Relaxed structures: Ir3Ru on amorphous HfSiO4

The learned potential PET-MAD made the oxide and the electrode by melting and quenching. DFT then relaxed the atoms toward forces of 0.1 eV/Å.

A periodic stack of oxide and electrode (Hf19Ir65O76Ru22Si19), relaxed in r2SCAN:
201
Lattice="10.5 0 0 0 10.5 0 0 0 27.884" pbc="T T T"
O 3.784 0.769 0.003
O 7.169 9.56 0.027
Hf 7.945 6.147 0.298
O 9.746 2.787 0.449
O 1.437 9.588 0.393
O 4.106 8.09 0.68
Si 5.288 3.835 1.191
O 6.421 5.022 1.22
O 9.175 10.295 1.2
O 3.777 4.529 1.358
Hf 0.435 6.568 1.584
O 9.284 5.432 1.84
Hf 9.6 1.599 1.935
O 2.482 6.517 1.929
O 7.443 7.448 1.93
Si 1.41 9.676 2.009
Hf 7.39 9.516 2.195
O 1.155 4.395 2.341
Si 4.273 8.501 2.315
O 0.328 8.492 2.434
O 5.505 2.97 2.522
Si 2.642 4.99 2.492
O 5.468 9.579 2.456
O 0.909 0.668 2.551
O 2.863 9.284 2.582
O 7.635 1.403 2.689
O 4.771 7.142 3.133
Hf 6.899 5.993 3.429
Si 6.772 2.578 3.486
O 7.67 3.986 3.581
O 9.966 2.522 3.662
Hf 9.884 4.639 3.733
O 0.464 6.379 3.722
O 8.375 9.152 3.841
O 3.2 4.904 4.028
Hf 9.916 8.07 4.349
O 8.615 6.31 4.363
Hf 0.97 1.426 4.655
O 0.728 9.827 4.74
O 2.876 1.532 4.909
O 6.103 2.161 4.885
O 3.785 8.712 4.905
O 0.945 3.81 5.101
O 5.911 5.939 5.097
Hf 4.161 6.796 5.22
Si 2.337 4.523 5.468
Hf 4.49 1.948 6.053
O 2.339 6.034 6.064
O 3.432 3.678 6.296
O 10.161 8.384 6.331
Si 3.738 9.226 6.437
Si 0.663 9.742 6.439
O 0.184 0.83 6.524
O 4.663 0.027 6.668
O 2.227 9.591 6.862
O 4.341 7.842 7.079
Ru 1.345 5.757 8.061
Ir 6.621 5.538 8.245
Ir 0.286 8.083 8.305
Ir 9.608 1.307 8.436
Ir 2.927 2.89 8.4
Ir 9.213 5.942 8.433
Ir 8.187 3.575 8.551
Ir 4.717 0.824 8.74
Ir 0.295 3.568 8.74
Ir 5.524 3.298 8.91
Ir 4.835 7.548 9.199
Ru 7.29 1.271 9.336
Ir 3.562 5.127 9.325
Ir 1.466 1.516 9.827
Ir 2.3 7.433 9.845
Ir 8.857 9.621 9.773
Ir 7.47 7.348 9.886
Ir 6.21 9.63 10.063
Ir 0.966 9.64 10.213
Ru 9.313 4.684 10.578
Ir 1.305 5.096 10.621
Ru 5.737 5.561 10.55
Ir 10.011 7.302 10.608
Ru 3.625 9.557 10.573
Ir 9.701 2.106 10.973
Ir 5.24 1.383 11.104
Ir 7.2 3.22 11.1
Ir 3.126 3.198 11.157
Ru 7.735 0.54 11.769
Ru 3.466 5.933 11.777
Ru 5.374 7.862 11.771
Ir 2.24 0.717 12.152
Ir 7.663 5.88 12.205
Ir 8.209 8.523 12.202
Ir 1.339 8.209 12.37
Ir 10.17 10.306 12.405
Ru 5.271 4.202 12.54
Ir 0.917 3.217 12.634
Ru 10.387 5.899 12.743
Ru 8.934 3.656 12.997
Ir 3.63 9.146 13.215
Ru 5.795 10.282 13.268
Ir 4.195 1.933 13.366
Ir 6.848 2.183 13.634
Ir 2.966 4.338 13.818
Ir 4.421 6.661 13.994
Ir 6.784 7.608 14.133
Ir 9.939 8.141 14.203
Ir 9.955 1.589 14.251
Ir 1.7 6.609 14.433
Ru 1.427 9.958 14.441
Ru 8.04 10.197 14.393
Ir 6.446 4.857 14.57
Ru 1.973 2.01 14.748
Ir 8.769 5.838 14.776
Ir 0.402 4.306 14.994
Ru 3.943 0.417 15.451
Ir 4.343 3.108 15.637
Ir 8.403 3.255 15.552
Ir 3.349 8.316 15.649
Ru 5.957 9.304 15.879
Ir 6.365 1.431 16.055
Ir 3.352 5.512 16.111
Ru 8.159 7.971 16.268
Ir 5.819 6.581 16.443
Ir 10.345 9.368 16.439
Ir 0.004 6.663 16.591
Ir 10.051 1.488 16.782
Ir 1.875 0.486 17.003
Ir 1.822 3.254 17.096
Ru 6.316 4.042 17.05
Ir 8.101 10.348 17.215
Ru 9.924 4.005 17.608
Ir 8.099 5.875 17.581
Ir 1.765 8.366 17.679
Ir 3.978 1.733 17.832
Ir 4.101 9.627 17.777
Ru 7.951 2.396 17.999
Ir 1.791 5.744 18.234
Ir 3.977 7.052 18.179
Ir 3.916 4.256 18.28
Ir 6.387 8.375 18.304
Ir 6.113 0.466 18.634
Ru 6.02 5.664 19.013
Ir 10.036 6.067 19.171
Ir 5.842 2.929 19.32
Ir 8.246 4.256 19.615
Hf 3.291 5.338 20.749
O 9.718 9.708 20.835
O 5.169 5.998 20.963
O 7.632 7.789 21.222
O 1.598 1.405 21.436
O 3.182 3.567 21.572
Si 9.021 8.502 21.66
Hf 10.342 0.761 21.936
O 7.814 4.691 21.859
O 1.987 6.249 21.925
O 10.105 7.315 21.921
O 9.274 2.405 22.048
Si 2.801 2.149 22.237
Hf 6.663 6.308 22.272
O 4.101 1.178 22.374
O 10.401 4.738 22.494
Si 9.04 3.893 22.61
Si 0.562 6.223 22.659
O 8.714 9.339 23.078
O 6.12 9.407 23.537
O 0.317 0.27 23.746
O 6.822 1.871 23.685
O 5.172 6.106 23.662
Hf 5.304 0.673 23.809
O 2.31 2.339 23.795
O 7.585 7.154 23.894
Si 7.517 8.739 23.991
O 8.52 3.819 24.182
O 0.607 6.495 24.259
O 3.201 4.627 24.552
Si 7.15 3.041 24.753
O 5.859 3.986 24.935
Si 4.718 5.169 24.87
Si 2.297 3.37 25.034
Si 0.589 10.358 25.251
O 0.765 3.675 25.442
O 4.923 1.325 25.606
O 7.681 9.193 25.606
O 2.156 10.368 25.582
O 10.481 8.848 25.692
Hf 0.437 6.868 26.141
O 7.771 2.565 26.162
O 4.992 9.095 26.228
O 10.104 0.693 26.301
O 2.972 2.833 26.418
O 4.535 5.71 26.41
Hf 9.59 3.332 26.453
O 2.353 7.639 26.457
Si 6.448 8.715 26.702
O 9.176 5.271 26.767
Si 4.244 1.968 26.922
O 6.795 7.175 26.99
Hf 3.167 9.574 27.074
Hf 9.203 9.586 27.218
O 5.256 2.968 27.738
O 1.28 5.803 27.703
Hf 3.279 6.406 27.722
O 9.661 7.593 27.858

A periodic stack of oxide and electrode (Hf19Ir65O76Ru22Si19), relaxed in r2SCAN:
201
Lattice="10.5 0 0 0 10.5 0 0 0 27.0066" pbc="T T T"
O 7.121 5.248 0.067
Si 6.273 6.652 0.102
O 5.074 3.683 0.155
Si 3.463 3.996 0.159
O 3.331 8.264 0.18
Si 6.696 3.696 0.336
Si 2.725 9.754 0.287
O 3.007 5.563 0.389
O 7.178 7.878 0.595
O 10.455 6.232 0.705
O 6.407 0.145 0.88
Si 10.24 10.072 0.988
Si 3.565 6.922 1.101
O 1.369 9.77 1.248
O 3.622 0.247 1.27
O 5.135 6.592 1.281
O 3.04 3.236 1.562
O 7.413 3.171 1.676
O 0.045 3.525 1.696
O 10.273 0.991 1.795
O 9.4 8.984 1.791
Si 5.132 0.315 1.909
Hf 7.471 9.1 2.106
Hf 0.289 5.309 2.404
O 2.787 7.236 2.465
Hf 9.057 2.591 2.616
O 5.333 9.47 2.816
O 5.235 1.574 2.872
Hf 1.499 0.8 3.001
O 8.068 0.446 3.132
Si 3.118 3.607 3.132
O 2.093 4.826 3.396
O 9.296 4.514 3.623
O 7.197 8.098 3.82
O 2.797 2.16 3.868
O 4.516 3.937 3.908
O 0.5 6.782 3.963
O 0.124 1.798 4.133
O 1.615 9.919 4.246
O 4.811 6.741 4.279
Hf 2.666 6.83 4.409
O 7.948 2.532 4.522
Si 7.843 0.892 4.668
Hf 4.831 1.849 4.798
Hf 5.26 8.991 4.84
O 6.371 0.409 5.135
O 7.273 5.822 5.307
Si 7.556 7.448 5.277
O 3.948 0.205 5.543
Hf 5.162 5.184 5.463
Si 10.436 7.05 5.476
O 3.518 8.317 5.489
Hf 8.756 4.275 5.557
O 9.069 7.901 5.568
O 9.031 0.486 5.711
Si 10.309 1.518 5.726
O 3.189 5.456 5.88
O 5.714 3.22 5.987
O 10.096 5.615 6.112
O 1.214 7.822 6.096
O 6.45 8.171 6.202
Hf 2.254 9.671 6.248
O 9.954 2.925 6.391
O 1.102 0.872 6.461
Ru 6.524 3.792 7.785
Ru 2.724 5.432 7.807
Ru 1.758 1.122 8.438
Ir 2.821 3.132 8.827
Ir 0.539 4.406 8.821
Ir 7.136 6.157 8.805
Ru 8.656 3.914 8.947
Ir 7.644 1.254 8.999
Ru 1.819 7.175 8.997
Ir 9.629 6.983 9.068
Ir 4.741 4.957 9.169
Ir 4.888 7.594 9.245
Ir 8.019 9.063 9.239
Ir 2.808 9.51 9.254
Ru 10.146 1.706 9.358
Ir 5.281 2.335 9.363
Ir 0.12 9.443 9.408
Ru 5.451 10.082 9.389
Ir 0.651 5.839 10.911
Ir 8.544 5.562 10.973
Ir 3.305 6.258 11.026
Ir 1.253 0.565 11.137
Ir 0.955 3.236 11.147
Ir 3.853 0.905 11.173
Ru 6.459 1.053 11.18
Ir 8.711 2.9 11.233
Ir 3.62 3.577 11.182
Ir 6.046 6.033 11.163
Ir 8.999 0.314 11.251
Ru 6.659 8.726 11.329
Ir 9.295 8.22 11.386
Ru 1.519 8.364 11.374
Ir 4.117 8.78 11.415
Ru 5.141 2.366 12.901
Ir 7.222 4.313 12.923
Ru 9.896 4.486 12.926
Ru 2.049 4.856 12.973
Ir 2.446 2.167 13.068
Ir 10.289 1.875 13.161
Ir 4.723 4.936 13.158
Ir 5.499 10.217 13.217
Ir 7.631 1.631 13.322
Ru 8.141 6.849 13.279
Ir 0.265 6.982 13.262
Ir 5.558 7.413 13.317
Ir 0.148 9.717 13.32
Ir 2.757 10.035 13.3
Ir 2.913 7.353 13.385
Ir 8.062 9.503 13.414
Ir 1.392 0.877 15.147
Ir 4.094 1.057 15.118
Ir 8.657 3.247 15.102
Ir 0.731 3.533 15.06
Ir 3.273 3.692 15.1
Ir 9.264 0.581 15.24
Ir 5.906 3.263 15.181
Ir 9.493 5.738 15.19
Ru 6.79 5.768 15.176
Ru 1.601 8.632 15.23
Ir 4.217 8.776 15.169
Ir 1.689 6.024 15.319
Ir 4.261 6.182 15.406
Ir 6.789 8.361 15.42
Ir 9.503 8.378 15.379
Ir 6.682 0.607 15.565
Ir 2.924 9.997 17.011
Ir 8.166 6.921 17.109
Ir 0.33 10.015 17.116
Ru 4.51 4.353 17.211
Ru 1.849 4.34 17.266
Ir 7.09 4.341 17.26
Ru 0.276 6.878 17.265
Ir 8.209 9.655 17.315
Ru 5.672 2.036 17.426
Ir 8.3 1.998 17.423
Ir 3.07 2.149 17.359
Ir 9.648 4.434 17.366
Ir 5.595 9.471 17.403
Ru 5.562 6.846 17.477
Ir 0.426 2.187 17.569
Ir 2.933 6.595 17.616
Ru 1.446 8.406 18.698
Ir 4.367 0.577 19.006
Ir 3.948 8.467 18.996
Ir 9.555 0.446 19.117
Ir 1.77 0.488 19.126
Ir 6.928 0.525 19.071
O 9.316 4.209 20.244
Hf 0.23 2.848 20.293
O 9.044 6.884 20.556
O 2.097 1.975 20.671
O 9.905 1.19 21.018
O 6.868 5.212 20.957
Si 8.463 5.373 20.976
O 3.62 3.983 21.61
O 7.484 0.625 21.717
O 5.798 2.632 21.933
Si 2.631 2.798 21.998
Si 9.646 7.094 22.08
Hf 5.45 4.582 22.221
O 0.737 7.29 22.198
Si 8.921 1.134 22.32
O 1.163 3.49 22.396
O 9.091 5.573 22.529
Si 6.208 1.237 22.557
O 5.059 0.136 22.702
O 8.908 2.685 22.783
O 8.862 8.212 22.938
O 2.991 1.918 23.32
O 4.323 6.01 23.323
O 9.505 0.163 23.42
O 1.818 9.679 23.441
O 6.41 7.608 23.465
Hf 1.91 7.569 23.769
O 6.595 4.511 23.855
Hf 3.586 0.049 24.026
O 6.917 1.583 24.031
Si 5.034 7.168 24.187
Si 7.805 8.069 24.168
O 3.867 8.341 24.183
Hf 8.079 3.474 24.388
Hf 1.175 3.584 24.514
O 1.383 5.774 24.635
Hf 0.371 10.368 24.781
O 0.505 1.829 24.937
O 7.471 9.433 24.977
O 0.562 8.131 25.136
O 9.81 4.343 25.161
O 8.436 6.974 25.184
O 4.887 0.356 25.538
O 5.438 6.833 25.731
Hf 6.734 0.538 25.784
Hf 10.212 6.327 25.773
O 2.669 3.49 25.882
O 2.32 10.375 25.884
O 7.326 2.675 26.201
O 9.766 10.26 26.497

A periodic stack of oxide and electrode (Hf19Ir65O76Ru22Si19), relaxed in r2SCAN:
201
Lattice="10.5 0 0 0 10.5 0 0 0 26.7337" pbc="T T T"
O 6.144 1.045 0.244
Hf 5.735 3.097 0.231
O 8.827 8.243 0.294
O 5.328 6.579 0.393
O 9.179 0.878 0.534
O 3.793 0.069 0.585
O 5.934 9.069 0.66
O 1.696 8.668 0.754
O 4.04 4.353 1.098
Si 5.292 10.472 1.167
Hf 2.019 0.309 1.431
O 8.87 6.044 1.434
O 2.02 6.281 1.427
Si 5.496 7.731 1.511
O 0.075 3.893 1.726
Hf 2.004 4.022 1.88
O 6.567 3.992 1.937
O 2.423 2.076 2.122
Si 9.15 0.859 2.158
O 4.13 8.107 2.27
O 6.714 7.407 2.473
Hf 8.527 8.049 2.541
O 8.327 10.003 2.493
O 0.224 0.548 2.61
Hf 8.864 4.245 2.634
O 5.319 0.171 2.756
O 8.637 2.238 2.794
Hf 2.201 7.7 2.867
O 0.203 8.074 3.281
O 2.466 9.815 3.264
Si 5.837 4.319 3.393
O 4.922 5.676 3.442
O 1.99 4.557 3.76
O 4.986 3.058 3.913
O 9.671 5.286 4.107
O 7.159 4.596 4.33
Hf 4.482 9.8 4.322
Hf 1.173 0.644 4.495
O 8.532 8.109 4.527
O 2.997 7.075 4.555
Si 4.575 6.638 4.742
O 0.742 2.493 4.796
O 5.289 8.095 4.823
Si 10.084 8.351 4.829
Si 1.606 3.824 5.166
O 3.049 0.697 5.295
O 0.017 9.808 5.332
O 5.514 0.402 5.605
Si 9.994 5.721 5.634
Hf 4.539 2.267 5.693
O 0.173 7.196 5.779
O 2.96 3.448 5.935
O 5.097 5.741 6.002
O 0.634 4.696 6.155
O 6.374 2.941 6.387
Hf 6.821 4.87 6.394
O 8.612 5.789 6.504
Ru 2.28 0.459 7.35
Ir 7.782 1.927 7.531
Ru 5.707 0.148 7.636
Ir 10.233 0.847 8.023
Ir 3.352 8.829 8.149
Ru 8.057 10.011 8.337
Ru 7.736 6.73 8.411
Ir 3.89 2.073 8.454
Ir 5.904 8.351 8.624
Ir 10.221 3.502 8.755
Ru 9.855 8.494 8.93
Ir 4.062 6.536 9.101
Ir 7.73 4.054 9.242
Ru 1.618 2.021 9.346
Ir 1.847 4.823 9.327
Ir 9.943 6.001 9.446
Ir 6.078 2.027 9.565
Ir 1.679 7.374 9.605
Ir 1.51 9.997 9.617
Ir 8.678 1.654 9.892
Ir 4.367 10.351 9.904
Ir 4.393 4.049 9.977
Ir 6.221 5.851 10.402
Ru 6.899 10.052 10.523
Ir 8.196 7.818 10.829
Ir 5.266 8.137 11.154
Ru 10.165 3.252 11.412
Ir 2.393 3.516 11.431
Ir 10.459 0.675 11.512
Ir 0.21 8.477 11.48
Ir 2.611 0.943 11.616
Ir 6.44 3.607 11.649
Ir 8.547 5.191 11.589
Ru 0.739 5.672 11.593
Ir 3.354 6.103 11.651
Ir 2.855 8.826 11.681
Ir 5.319 1.23 11.941
Ir 7.891 1.148 12.296
Ru 6.691 6.961 12.898
Ir 9.247 7.081 13.228
Ir 6.288 9.572 13.171
Ru 9.124 9.653 13.172
Ru 1.004 2.248 13.295
Ir 3.642 2.493 13.523
Ir 1.693 7.243 13.512
Ir 1.251 10.022 13.517
Ru 4.957 5.049 13.598
Ru 4.337 7.724 13.586
Ir 2.257 4.708 13.715
Ru 10.138 4.7 13.71
Ru 3.836 10.379 13.699
Ir 8.965 2.547 14.049
Ir 6.303 2.582 14.005
Ir 7.526 4.829 14.056
Ir 7.745 8.43 15.068
Ir 7.417 0.598 15.243
Ir 10.454 8.402 15.173
Ir 10.093 0.515 15.271
Ru 2.237 1.019 15.477
Ru 3.368 6.224 15.502
Ir 6.005 6.57 15.49
Ir 2.664 8.869 15.466
Ir 0.398 2.987 15.704
Ir 0.857 5.815 15.685
Ir 5.224 9.252 15.746
Ir 4.835 1.441 15.777
Ir 8.795 6.118 15.811
Ru 3.058 3.434 15.854
Ru 5.606 4.041 16.017
Ir 8.04 3.133 16.409
Ir 8.859 9.658 17.176
Ir 0.947 9.894 17.257
Ir 10.104 4.606 17.598
Ir 10.439 7.43 17.604
Ir 2.51 7.599 17.633
Ir 6.736 8.019 17.6
Ir 6.349 0.181 17.672
Ir 3.503 0.297 17.668
Ir 9.802 1.568 17.696
Ir 2.229 5.003 17.743
Ir 1.76 2.378 17.795
Ir 4.731 6.061 17.751
Ru 4.21 3.493 18.041
Ir 6.751 4.359 18.249
Ir 8.226 6.306 18.328
Ru 4.558 8.694 18.462
Ir 7.547 2.013 18.726
Si 3.686 1.169 19.721
O 4.092 2.777 20.03
O 3.557 8.641 20.526
O 2.383 0.8 20.684
O 4.813 0.599 20.871
O 7.152 2.284 20.905
O 1.862 6.377 21.074
Si 3.205 7.256 21.272
O 4.515 6.31 21.367
O 10.014 1.732 21.735
Hf 5.285 2.49 21.68
O 1.535 3.851 21.858
Hf 1.377 1.873 22.065
Si 1.231 5.378 22.225
Hf 3.578 10.026 22.197
O 8.01 10.17 22.383
Hf 8.244 1.605 22.492
O 6.702 5.335 22.549
O 10.209 5.762 22.569
Si 5.16 5.662 22.712
O 4.521 4.142 22.82
O 2.954 7.946 22.785
O 3.593 1.825 22.863
O 5.496 9.467 22.896
O 1.588 10.399 22.895
O 7.698 7.673 23.16
Si 7.078 9.135 23.178
O 6.188 1.654 23.345
Hf 8.422 5.818 23.442
O 2.178 5.595 23.619
O 8.491 3.622 23.656
O 4.606 6.557 23.977
O 1.471 2.329 24.161
Si 2.997 6.933 24.182
Hf 3.396 3.31 24.357
O 3.628 10.119 24.412
Hf 5.371 0.457 24.73
O 8.562 1.319 24.659
O 7.005 9.643 24.811
Hf 1.582 9.993 24.792
O 10.187 9.535 24.932
Si 8.609 2.89 25.105
O 2.033 8 25.066
O 8.454 6.04 25.408
O 4.46 2.109 25.491
O 4.894 4.491 25.544
Si 0.996 2.541 25.719
O 10.04 3.177 25.8
O 3.018 6.26 25.953
Hf 8.669 10.031 25.953
O 7.43 3.326 26.102
O 2.131 3.564 26.204
O 1.268 0.996 26.29
O 0.283 6.589 26.302
Si 4.278 5.475 26.677
Si 9.212 6.659 26.685
Si 1.72 7.194 26.717

A periodic stack of oxide and electrode (Hf19Ir65O76Ru22Si19), relaxed in r2SCAN:
201
Lattice="10.5 0 0 0 10.5 0 0 0 27.3247" pbc="T T T"
Hf 1.786 9.09 0.12
O 3.828 9.88 0.116
O 2.018 2.996 0.315
Si 8.908 8.88 0.26
O 5.69 7.808 0.453
Hf 7.669 4.143 0.565
O 8.605 10.469 0.552
O 1.306 0.243 0.987
O 4.355 1.714 1.022
Hf 0.343 4.354 0.996
O 2.893 7.707 1.323
O 8.578 7.983 1.542
O 7.288 2.208 1.579
Si 7.727 0.632 1.726
Hf 2.291 1.69 1.817
Hf 4.893 9.018 1.78
O 5.785 4.388 1.878
O 8.976 5.05 1.869
O 6.324 10.418 2.125
O 0.792 6.162 2.261
O 0.582 2.82 2.424
Si 2.071 7.124 2.614
Hf 5.385 2.502 2.712
O 3.401 10.157 2.738
Hf 9.236 6.725 2.973
O 8.734 0.539 3.071
O 1.28 8.537 3.096
O 3.416 2.89 3.172
Hf 5.445 5.756 3.426
O 5.392 7.93 3.352
O 7.313 6.38 3.647
O 3.155 6.492 3.671
Si 2.208 9.745 3.766
O 1.594 0.791 3.916
Hf 10.295 2.122 4.151
O 8.799 8.523 4.191
O 6.079 3.853 4.295
O 8.615 3.067 4.364
Si 8.639 10.109 4.447
O 5.056 1.469 4.455
O 9.725 5.917 4.775
Hf 6.789 7.942 5.05
O 2.674 9.076 5.123
O 7.138 10.053 5.062
Hf 3.119 2.161 5.153
O 9.719 0.455 5.325
Si 7.315 3.402 5.271
O 1.039 3.007 5.415
O 5.313 6.349 5.352
Hf 3.627 7.455 5.731
Si 8.904 5.796 6.141
O 5.229 8.839 6.104
O 6.977 2.123 6.208
O 7.734 4.648 6.222
Hf 5.597 0.484 6.26
O 3.37 3.733 6.323
O 3.638 0.81 6.449
O 8.021 7.136 6.496
O 2.194 6.39 6.598
Hf 1.544 4.5 6.893
O 10.042 5.381 7.245
Ru 10.243 1.051 7.369
Ru 7.91 1.979 8.221
Ru 4.969 8.196 8.188
Ir 3.814 3.635 8.52
Ir 2.407 7.452 8.543
Ir 6.656 4.296 8.619
Ir 9.303 9.558 8.556
Ir 6.786 9.988 8.593
Ir 7.625 7.547 8.662
Ir 5.54 1.845 8.895
Ir 1.365 2.57 8.898
Ru 9.615 3.971 8.895
Ru 10.28 6.97 8.939
Ir 3.798 10.351 8.985
Ir 4.541 5.966 9.132
Ir 1.229 10.336 9.155
Ir 1.744 5.096 9.627
Ru 9.765 1.417 9.791
Ir 6.706 5.997 10.636
Ir 3.959 8.13 10.56
Ir 7.891 3.454 10.733
Ru 5.278 3.818 10.696
Ir 1.25 8.062 10.712
Ir 7.433 0.675 10.77
Ir 9.108 8.22 10.813
Ir 9.251 5.642 10.925
Ir 6.52 8.663 10.886
Ru 2.85 3.097 11.003
Ir 4.707 1.071 11.083
Ru 0.279 3.502 11.111
Ir 2.528 10.214 11.432
Ir 3.404 5.652 11.585
Ru 10.493 10.254 11.552
Ir 0.931 5.877 12.346
Ir 9.125 1.853 12.461
Ir 1.34 1.754 12.602
Ir 6.512 2.26 12.612
Ir 5.261 7.103 12.603
Ir 7.852 7.034 12.813
Ru 4.683 9.588 12.818
Ir 8.051 9.787 12.918
Ru 2.585 8.001 13.002
Ir 5.151 4.504 13.243
Ir 10.309 8.134 13.235
Ru 4.038 2.102 13.255
Ru 7.93 4.314 13.257
Ru 2.57 4.139 13.649
Ir 10.458 3.763 13.687
Ir 10.339 0.132 14.117
Ir 2.568 10.494 14.099
Ir 6.048 0.545 14.451
Ir 9.358 5.958 14.641
Ir 6.411 8.486 14.567
Ir 3.905 6.246 14.702
Ru 1.326 6.801 14.769
Ru 8.71 2.299 15.034
Ru 6.278 3.174 15.034
Ir 6.642 5.866 15.036
Ir 1.318 1.987 15.232
Ir 3.897 8.695 15.462
Ir 8.196 10.233 15.712
Ir 3.983 1.552 15.804
Ru 1.269 4.485 15.845
Ir 0.1 8.768 15.863
Ir 3.959 4.138 16.196
Ir 8.254 7.663 16.212
Ir 8.215 4.306 16.616
Ru 2.108 10.307 16.612
Ir 5.796 0.012 17.037
Ir 2.47 6.442 16.979
Ir 10.328 6.356 17.118
Ir 5.828 7.845 17.111
Ir 10.264 2.751 17.204
Ir 8.064 1.638 17.45
Ir 5.812 2.68 17.5
Ru 2.266 2.531 17.561
Ir 5.974 5.273 17.634
Ir 10.17 0.12 17.726
Ir 1.254 8.423 18.118
Ir 3.852 9.224 18.231
Ir 7.912 9.433 18.181
Ru 1.321 4.629 18.35
Ir 7.985 6.681 18.447
Ir 4.077 1.21 18.636
Ir 4.168 6.729 18.671
Ir 4 4.101 18.823
Ir 1.814 0.212 19.116
O 0.609 4.804 20.321
O 8.674 6.356 20.508
O 7.521 9.463 20.477
O 3.219 3.904 20.739
O 8.777 3.693 20.758
Si 9.579 5.059 20.929
Hf 4.634 2.38 21.03
O 6.271 3.324 21.419
Si 1.888 4.572 21.37
O 5.52 0.615 21.457
Si 7.037 0.105 21.579
O 8.062 1.359 21.629
Hf 7.735 7.83 21.728
Si 7.789 2.941 21.801
O 2.24 6.035 21.893
O 1.426 3.482 22.449
O 9.992 5.272 22.455
O 6.124 7.037 22.526
O 2.423 8.443 22.891
O 7.307 9.632 22.901
O 9.132 7.601 23.101
O 3.906 2.895 23.225
O 8.109 3.455 23.312
Si 2.348 6.89 23.259
O 2.034 1.106 23.351
Si 2.271 2.67 23.562
Si 9.9 6.301 23.688
O 3.804 6.417 23.908
Si 5.433 6.471 23.883
Hf 2.907 9.961 24.022
O 6.105 4.946 24.061
O 0.961 6.57 24.122
O 6.312 1.464 24.188
O 4.797 9.588 24.34
Si 7.668 4.417 24.532
O 8.835 5.544 24.717
Hf 6.527 10.166 24.813
Hf 5.147 2.942 24.887
O 1.848 3.304 24.978
O 5.992 7.29 25.166
O 1.984 9.369 25.548
O 3.954 1.461 25.692
O 7.09 3.567 25.81
O 4.021 4.135 26.11
Si 2.432 3.974 26.358
O 7.808 8.527 26.357
Si 6.69 7.303 26.645
O 6.105 0.395 26.685
O 1.503 5.204 26.87
Si 4.57 0.749 27.01
O 7.327 5.908 27.051
O 10.401 8.567 27.136
O 9.446 3.576 27.24
